Relaxed structures: I4/mmm In(001) on Cmcm NiB(010)

4 cells of In(001) on 5 of NiB(010), with [010] along [201]; the film is strained by +0.0% and −1.7% in the plane and +2.1% along its normal. The learned potential PET-MAD placed the film on the substrate, for up to three pairs of terminations. DFT then relaxed up to 6 Å on each side of the interface, with the rest of the substrate held and the rest of the film rigid, and the same atoms of each slab alone.

The interface (B30In20Ni30), relaxed in r2SCAN+rVV10:
80
Lattice="-5.8159 2.959 0 -2.9079 -5.918 0 0 0 34.56" pbc="T T F"
Ni -2.906 -5.177 6.848
Ni -5.814 -2.218 6.848
Ni -2.906 -2.218 6.848
Ni -5.814 0.741 6.848
Ni -2.906 0.741 6.848
B -7.269 -3.698 7.259
B -4.362 -3.698 7.259
B -7.269 -0.739 7.259
B -4.362 -0.739 7.259
B -1.453 -0.739 7.259
B -4.361 -5.177 8.287
B -7.269 -2.218 8.287
B -4.361 -2.218 8.287
B -1.453 -2.218 8.287
B -4.361 0.741 8.287
Ni -5.817 -3.698 8.896
Ni -2.91 -3.698 8.896
Ni -5.817 -0.739 8.896
Ni -2.91 -0.739 8.896
Ni -5.817 2.22 8.896
Ni -7.272 -2.219 10.383
Ni -4.364 -2.219 10.383
Ni -1.456 -2.219 10.383
Ni -4.364 0.74 10.383
Ni -1.456 0.74 10.383
B -5.816 -3.699 10.945
B -2.908 -3.699 10.945
B -5.816 -0.74 10.945
B -2.908 -0.74 10.945
B -5.816 2.219 10.945
B -2.907 -5.178 11.947
B -5.817 -2.219 11.948
B -2.911 -2.219 11.947
B -5.815 0.741 11.947
B -2.911 0.739 11.947
Ni -7.269 -3.698 12.528
Ni -4.365 -3.698 12.524
Ni -7.267 -0.74 12.524
Ni -4.364 -0.74 12.528
Ni -1.454 -0.74 12.527
Ni -2.897 -5.178 14.012
Ni -5.816 -2.219 14.024
Ni -2.919 -2.219 14.012
Ni -5.813 0.735 14.019
Ni -2.911 0.744 14.019
B -7.266 -3.692 14.633
B -4.37 -3.687 14.62
B -7.262 -0.752 14.62
B -4.366 -0.746 14.632
B -1.454 -0.74 14.613
B -4.345 -5.176 15.56
B -7.265 -2.225 15.616
B -4.367 -2.213 15.615
B -1.471 -2.221 15.56
B -4.362 0.74 15.581
Ni -2.908 -3.698 16.115
Ni -5.812 -3.701 16.176
Ni -5.821 -0.737 16.176
Ni -2.908 -0.71 16.154
Ni -5.817 2.191 16.154
In -3.993 -5.095 18.065
In -1.835 -2.294 18.068
In -4.365 0.732 18.129
In -5.836 -2.22 18.378
In -8.038 -3.1 20.458
In -3.636 -1.363 20.462
In -5.047 -4.38 20.704
In -6.63 -0.082 20.708
In -2.93 -3.713 22.924
In -5.838 -2.233 22.924
In -1.476 -0.754 22.924
In -4.384 0.726 22.924
In -5.113 -4.46 25.295
In -8.021 -2.98 25.295
In -3.659 -1.5 25.295
In -6.567 -0.021 25.295
In -2.932 -3.717 27.682
In -5.84 -2.237 27.682
In -1.478 -0.758 27.682
In -4.386 0.722 27.682

The strained slab of I4/mmm In(001) alone (In20), relaxed in r2SCAN+rVV10:
20
Lattice="-5.8159 2.959 0 -2.9079 -5.918 0 0 0 23.04" pbc="T T F"
In -2.948 -3.699 6.629
In -5.856 -2.22 6.629
In -1.494 -0.74 6.629
In -4.402 0.739 6.629
In -5.129 -4.438 9.071
In -8.037 -2.958 9.071
In -3.675 -1.479 9.071
In -6.583 0.001 9.071
In -2.944 -3.7 11.52
In -5.852 -2.22 11.52
In -1.49 -0.741 11.52
In -4.398 0.739 11.52
In -5.127 -4.446 13.89
In -8.035 -2.967 13.89
In -3.673 -1.487 13.89
In -6.581 -0.008 13.89
In -2.946 -3.704 16.278
In -5.854 -2.224 16.278
In -1.492 -0.745 16.278
In -4.4 0.735 16.278
